Relaxed crystal structures

FeCo3Ni3 (I4mm), relaxed in r2SCAN:
{"group": "I4mm", "cell": {"a": 2.478, "c": 24.551}, "sites": [["Fe", "2a", 0, 0, 0], ["Ni", "2a", 0, 0, 0.1435], ["Co", "2a", 0, 0, 0.2848], ["Ni", "2a", 0, 0, 0.4269], ["Ni", "2a", 0, 0, 0.5725], ["Co", "2a", 0, 0, 0.7138], ["Co", "2a", 0, 0, 0.8558]]}
